Relaxed crystal structures

GdBC (P-6m2), relaxed in r2SCAN:
{"group": "P-6m2", "cell": {"a": 3.006, "c": 4.182}, "sites": [["B", "1a", 0, 0, 0], ["C", "1c", "1/3", "2/3", 0], ["Gd", "1f", "2/3", "1/3", 0.5]]}

GdAlSi (P-6m2), relaxed in r2SCAN:
{"group": "P-6m2", "cell": {"a": 4.178, "c": 4.058}, "sites": [["Al", "1a", 0, 0, 0], ["Si", "1c", "1/3", "2/3", 0], ["Gd", "1f", "2/3", "1/3", 0.5]]}

GdRuC (P-6m2), relaxed in r2SCAN:
{"group": "P-6m2", "cell": {"a": 3.486, "c": 4.509}, "sites": [["Ru", "1a", 0, 0, 0], ["C", "1c", "1/3", "2/3", 0], ["Gd", "1f", "2/3", "1/3", 0.5]]}

GdOCl (P-6m2), relaxed in r2SCAN:
{"group": "P-6m2", "cell": {"a": 3.789, "c": 4.515}, "sites": [["Gd", "1a", 0, 0, 0], ["O", "1c", "1/3", "2/3", 0], ["Cl", "1f", "2/3", "1/3", 0.5]]}
